Relaxed surfaces of Sc2Ge3Te (Cmcm)

Miller indices refer to the conventional cell with roughly a = 3.9 Å, b = 31.9 Å, c = 3.9 Å. A slab's termination, or an adsorbate's site, needn't be the most stable one. Unless it was free, the lattice is the bulk crystal's, which may come from another functional.

A (010) slab (6 Ge, 4 Sc and 2 Te atoms), relaxed in r2SCAN:
12
Lattice="3.8329 0 0 0 3.8686 0 0 0 28.9659" pbc="T T F"
Te 0.958 0 7.346
Sc 2.875 1.934 8.471
Ge 0.958 1.934 10.749
Ge 2.875 0 10.763
Sc 0.958 0 12.951
Ge 2.875 1.934 13.643
Ge 0.958 1.934 15.323
Sc 2.875 0 16.015
Ge 0.958 0 18.203
Ge 2.875 1.934 18.216
Sc 0.958 1.934 20.495
Te 2.875 0 21.62

A (151) slab (30 Ge, 20 Sc and 10 Te atoms), relaxed in r2SCAN:
60
Lattice="5.4458 0 0 -1.4246 17.8146 0 0 0 26.6659" pbc="T T F"
Te 1.875 2.2 7.104
Ge 0.843 13.738 7.618
Sc 4.612 2.468 7.733
Ge 0.326 16.098 8.063
Ge 2.469 17.417 8.149
Te 4.784 5.341 8.294
Sc 3.348 14.755 8.396
Sc 2.001 11.401 8.511
Ge -0.773 12.188 8.57
Ge 0.753 8.83 8.787
Ge 3.418 8.866 8.891
Sc 2.072 6.282 9.128
Sc 2.169 1.092 10.011
Te 4.895 2.109 10.431
Ge 2.192 16.374 10.498
Ge 3.453 13.181 10.604
Ge -0.592 16.38 10.551
Sc 0.737 13.849 10.709
Sc -0.598 10.463 10.841
Te 2.138 4.219 11.081
Ge 3.468 7.8 11.197
Ge 0.741 7.861 11.172
Ge 2.12 11.091 11.177
Sc 4.859 5.234 11.518
Sc 4.909 0.097 12.626
Te 2.182 1.022 12.932
Ge -0.561 15.304 12.943
Ge 0.747 12.118 13.037
Ge 2.128 15.287 12.983
Sc 2.169 9.353 13.339
Sc 3.478 12.751 13.327
Ge -0.545 9.987 13.628
Te 4.89 3.268 13.733
Ge 0.763 6.801 13.723
Ge 3.519 6.818 13.683
Sc 2.164 4.193 14.04
Sc 0.789 16.87 15.147
Ge 3.528 11.013 15.489
Ge -0.539 14.243 15.494
Ge 2.18 14.304 15.468
Te 4.935 0.071 15.585
Sc 0.8 11.641 15.825
Sc -0.535 8.255 15.957
Ge 0.794 5.724 16.115
Ge 2.195 8.923 16.062
Te 2.177 2.181 16.235
Ge 3.456 5.731 16.168
Sc 4.904 3.198 16.655
Sc 3.576 15.823 17.538
Ge 2.23 13.238 17.775
Ge -0.551 13.274 17.879
Ge 0.975 9.916 18.095
Sc 3.647 10.703 18.155
Sc 2.3 7.349 18.27
Te 0.864 16.763 18.372
Ge 3.179 4.687 18.516
Ge -0.124 6.006 18.603
Sc 2.461 1.822 18.933
Ge -0.641 8.366 19.048
Te 5.198 2.09 19.561

A (171) slab (30 Ge, 20 Sc and 10 Te atoms), relaxed in r2SCAN:
60
Lattice="5.4458 0 0 1.2731 19.0222 0 0 0 25.4815" pbc="T T F"
Te 2.163 3.071 7.136
Ge 3.551 10.891 7.418
Te 3.194 17.12 7.763
Sc 4.727 8.48 7.948
Ge 3.465 5.876 7.994
Sc 4.87 3.382 8.081
Ge 0.66 5.915 8.102
Ge 1.952 9.193 8.137
Ge 3.03 13.144 8.236
Sc 6.059 11.766 8.377
Ge 5.166 14.405 8.448
Sc 5.925 17.13 8.373
Te 4.867 0.892 9.424
Sc 2.16 2.018 10.171
Sc 2.119 7.165 10.205
Ge 0.753 4.536 10.3
Ge 3.493 4.596 10.293
Ge 0.712 9.838 10.277
Ge 4.841 7.654 10.517
Sc 3.467 10.543 10.498
Sc 3.512 15.643 10.606
Ge 2.132 13.079 10.727
Ge 4.938 13.105 10.675
Te 6.227 16.59 11.058
Te 3.476 18.63 11.903
Sc 4.927 0.519 12.476
Ge 3.512 8.492 12.544
Ge 0.814 3.175 12.551
Ge 3.519 3.158 12.571
Sc 4.913 5.772 12.575
Ge 2.186 6.363 12.937
Sc 0.785 9.083 12.907
Ge 2.179 11.697 12.911
Ge 4.885 11.68 12.931
Sc 6.217 14.337 13.005
Te 3.496 15.247 13.578
Te 6.19 17.287 14.424
Ge 0.761 1.75 14.807
Ge 3.566 1.776 14.755
Sc 3.459 18.234 14.876
Sc 2.231 4.312 14.984
Ge 0.858 7.201 14.965
Ge 4.987 5.018 15.204
Ge 2.206 10.26 15.189
Ge 4.945 10.319 15.182
Sc 3.58 7.69 15.277
Sc 3.539 12.837 15.31
Te 6.277 13.963 16.057
Ge 0.532 0.45 17.033
Sc 5.085 3.089 17.105
Sc 6.492 16.747 17.109
Ge 2.668 1.711 17.245
Ge 3.746 5.662 17.344
Ge 5.038 8.94 17.38
Sc 0.828 11.473 17.401
Sc 0.971 6.375 17.534
Ge 2.233 8.979 17.487
Te 3.777 16.757 17.719
Ge 2.147 3.964 18.064
Te 3.535 11.784 18.345
